Relaxed structures from a DFT study of cleavage through a sheet of Sb on Si sites in the (111) plane of Si (Fd-3m); 1.95 Sb per nm² or 1 per 4 primitive cells of the plane, neutral cell, cut between atomic planes 2.36 Å apart

They can include metastable forms, forms that only their symmetry keeps from distorting, and reference structures, such as a clean host or a free molecule. Many lattices were held, and may come from another functional. Learned potentials proposed many of the starting structures, and made any amorphous part.

A slab (1 Sb and 47 Si atoms), relaxed in r2SCAN with the first 16 atoms held:
48
Lattice="7.6933 0 0 3.8467 6.6626 0 0 0 29" pbc="T T F"
Si 3.844 0 12.532
Si 7.691 0 12.532
Si 5.768 3.331 12.532
Si 9.614 3.331 12.532
Si 1.921 1.11 13.317
Si 5.768 1.11 13.317
Si 3.844 4.442 13.317
Si 7.691 4.442 13.317
Si 1.921 1.11 15.672
Si 5.768 1.11 15.672
Si 3.844 4.442 15.672
Si 7.691 4.442 15.672
Si 3.844 2.221 16.458
Si 7.691 2.221 16.458
Si 5.768 5.552 16.458
Si 9.614 5.552 16.458
Si 3.844 1.137 5.854
Si 7.691 1.138 5.851
Si 1.921 0.013 6.335
Si 5.768 0.013 6.335
Si 5.768 4.499 7.119
Si 9.614 4.499 7.119
Si 3.844 3.109 7.169
Si 7.691 3.108 7.169
Si 5.768 5.479 9.336
Si 9.614 5.479 9.336
Si 3.844 2.281 9.404
Si 7.691 2.28 9.404
Si 3.844 6.649 10.077
Si 7.691 6.65 10.077
Si 1.921 3.315 10.25
Si 5.768 3.315 10.25
Si 3.844 2.193 18.816
Si 7.691 2.218 18.829
Si 5.761 5.55 18.81
Si 9.621 5.55 18.81
Si 1.932 3.332 19.575
Si 5.756 3.332 19.575
Si 7.691 6.628 19.61
Si 3.844 6.656 19.596
Si 7.691 0.066 21.945
Si 1.949 3.305 21.944
Si 5.74 3.305 21.944
Si 3.844 0.107 22.018
Si 7.691 4.488 22.193
Si 1.891 1.132 22.735
Si 5.797 1.132 22.735
Sb 3.844 4.495 23.241

A slab (1 Sb and 47 Si atoms), relaxed in r2SCAN with the first 16 atoms held:
48
Lattice="7.6933 0 0 3.8467 6.6626 0 0 0 29" pbc="T T F"
Si 3.845 0 12.532
Si 7.692 0 12.532
Si 5.768 3.331 12.532
Si 9.615 3.331 12.532
Si 1.922 1.11 13.317
Si 5.768 1.11 13.317
Si 3.845 4.442 13.317
Si 7.692 4.442 13.317
Si 1.922 1.11 15.672
Si 5.768 1.11 15.672
Si 3.845 4.442 15.672
Si 7.692 4.442 15.672
Si 3.845 2.221 16.458
Si 7.692 2.221 16.458
Si 5.768 5.552 16.458
Si 9.615 5.552 16.458
Si 3.845 1.148 5.85
Si 7.692 1.149 5.848
Si 1.921 0.025 6.337
Si 5.769 0.025 6.337
Si 5.768 4.509 7.119
Si 9.615 4.509 7.119
Si 3.845 3.119 7.168
Si 7.692 3.118 7.168
Si 5.768 5.484 9.336
Si 9.615 5.484 9.336
Si 3.845 2.287 9.402
Si 7.692 2.287 9.403
Si 3.845 6.656 10.076
Si 7.692 6.656 10.077
Si 1.922 3.321 10.25
Si 5.768 3.321 10.25
Si 5.762 5.557 18.746
Si 9.621 5.557 18.746
Si 3.845 2.201 18.908
Si 7.692 2.211 18.899
Si 5.768 3.383 19.608
Si 9.615 3.383 19.608
Si 3.845 6.592 19.618
Si 7.692 6.566 19.634
Si 5.742 4.205 21.829
Si 9.641 4.205 21.829
Si 3.845 5.653 21.822
Si 7.692 5.546 21.857
Si 3.845 1.1 22.523
Si 2.026 2.277 23.16
Si 5.664 2.277 23.16
Sb 7.692 0.783 23.78

A slab (1 Sb and 47 Si atoms, net moment 1 μB), relaxed in r2SCAN with the first 16 atoms held:
48
Lattice="7.6933 0 0 3.8467 6.6626 0 0 0 29" pbc="T T F"
Si 3.845 0 12.532
Si 7.692 0 12.532
Si 5.768 3.331 12.532
Si 9.615 3.331 12.532
Si 1.922 1.11 13.317
Si 5.768 1.11 13.317
Si 3.845 4.442 13.317
Si 7.692 4.442 13.317
Si 1.922 1.11 15.672
Si 5.768 1.11 15.672
Si 3.845 4.442 15.672
Si 7.692 4.442 15.672
Si 3.845 2.221 16.458
Si 7.692 2.221 16.458
Si 5.768 5.552 16.458
Si 9.615 5.552 16.458
Si 3.845 1.141 5.851
Si 7.692 1.142 5.85
Si 1.921 0.016 6.339
Si 5.768 0.016 6.339
Si 5.768 4.502 7.118
Si 9.615 4.502 7.118
Si 3.845 3.112 7.168
Si 7.692 3.112 7.168
Si 5.768 5.482 9.335
Si 9.615 5.482 9.335
Si 3.845 2.284 9.403
Si 7.692 2.284 9.403
Si 3.845 6.653 10.077
Si 7.692 6.653 10.077
Si 1.922 3.318 10.25
Si 5.768 3.318 10.25
Si 5.765 5.558 18.743
Si 9.618 5.558 18.743
Si 3.845 2.208 18.914
Si 7.692 2.217 18.901
Si 5.771 3.389 19.616
Si 9.612 3.389 19.616
Si 3.845 6.595 19.608
Si 7.692 6.573 19.623
Si 5.76 4.233 21.837
Si 9.623 4.233 21.837
Si 3.845 5.66 21.812
Si 7.692 5.614 21.852
Si 3.845 1.121 22.716
Si 1.985 2.295 23.156
Si 5.705 2.295 23.156
Sb 7.692 0.775 23.762

A slab (1 Sb and 47 Si atoms, net moment 3 μB), relaxed in r2SCAN with the first 16 atoms held:
48
Lattice="7.6933 0 0 3.8467 6.6626 0 0 0 29" pbc="T T F"
Si 3.844 0 12.532
Si 7.691 0 12.532
Si 5.768 3.331 12.532
Si 9.614 3.331 12.532
Si 1.921 1.11 13.317
Si 5.768 1.11 13.317
Si 3.844 4.442 13.317
Si 7.691 4.442 13.317
Si 1.921 1.11 15.672
Si 5.768 1.11 15.672
Si 3.844 4.442 15.672
Si 7.691 4.442 15.672
Si 3.844 2.221 16.458
Si 7.691 2.221 16.458
Si 5.768 5.552 16.458
Si 9.614 5.552 16.458
Si 3.844 1.141 5.853
Si 7.691 1.141 5.853
Si 1.921 0.015 6.338
Si 5.768 0.015 6.338
Si 5.768 4.501 7.119
Si 9.614 4.501 7.119
Si 3.844 3.112 7.169
Si 7.691 3.112 7.169
Si 5.768 5.482 9.336
Si 9.614 5.482 9.336
Si 3.844 2.283 9.403
Si 7.691 2.283 9.403
Si 3.844 6.653 10.077
Si 7.691 6.653 10.077
Si 1.921 3.317 10.25
Si 5.768 3.317 10.25
Si 3.844 2.219 18.809
Si 7.691 2.222 18.831
Si 5.77 5.556 18.808
Si 9.612 5.556 18.808
Si 3.844 0.001 19.594
Si 1.932 3.339 19.59
Si 5.757 3.339 19.59
Si 3.844 6.652 19.592
Si 3.844 0.003 21.971
Si 7.691 0.008 21.952
Si 5.771 3.331 21.951
Si 9.611 3.331 21.951
Si 1.91 1.12 22.637
Si 5.779 1.12 22.637
Si 7.691 4.431 22.634
Sb 3.844 4.444 23.254

A periodic cell of the crystal with a sheet of the guest (Si47Sb), relaxed in r2SCAN with its height free:
{"group": "P3m1", "cell": {"a": 7.693, "c": 18.938}, "sites": [["Sb", "1a", 0, 0, 0.0625], ["Si", "1a", 0, 0, 0.4382], ["Si", "1a", 0, 0, 0.5628], ["Si", "1a", 0, 0, 0.9269], ["Si", "1b", "1/3", "2/3", 0.2749], ["Si", "1b", "1/3", "2/3", 0.3986], ["Si", "1b", "1/3", "2/3", 0.7706], ["Si", "1b", "1/3", "2/3", 0.8952], ["Si", "1c", "2/3", "1/3", 0.1058], ["Si", "1c", "2/3", "1/3", 0.2303], ["Si", "1c", "2/3", "1/3", 0.6037], ["Si", "1c", "2/3", "1/3", 0.7276], ["Si", "3d", 0.0011, 0.5006, 0.9372], ["Si", "3d", 0.1666, 0.3333, 0.6043], ["Si", "3d", 0.1668, 0.3336, 0.7289], ["Si", "3d", 0.1677, 0.3354, 0.2326], ["Si", "3d", 0.1794, 0.3588, 0.109], ["Si", "3d", 0.3334, 0.1667, 0.3969], ["Si", "3d", 0.3342, 0.1671, 0.2722], ["Si", "3d", 0.3347, 0.1674, 0.7695], ["Si", "3d", 0.3386, 0.1693, 0.8938], ["Si", "3d", 0.5, 0, 0.5629], ["Si", "3d", 0.5003, 0.0006, 0.4386], ["Si", "3d", 0.5015, 0.003, 0.0618]]}
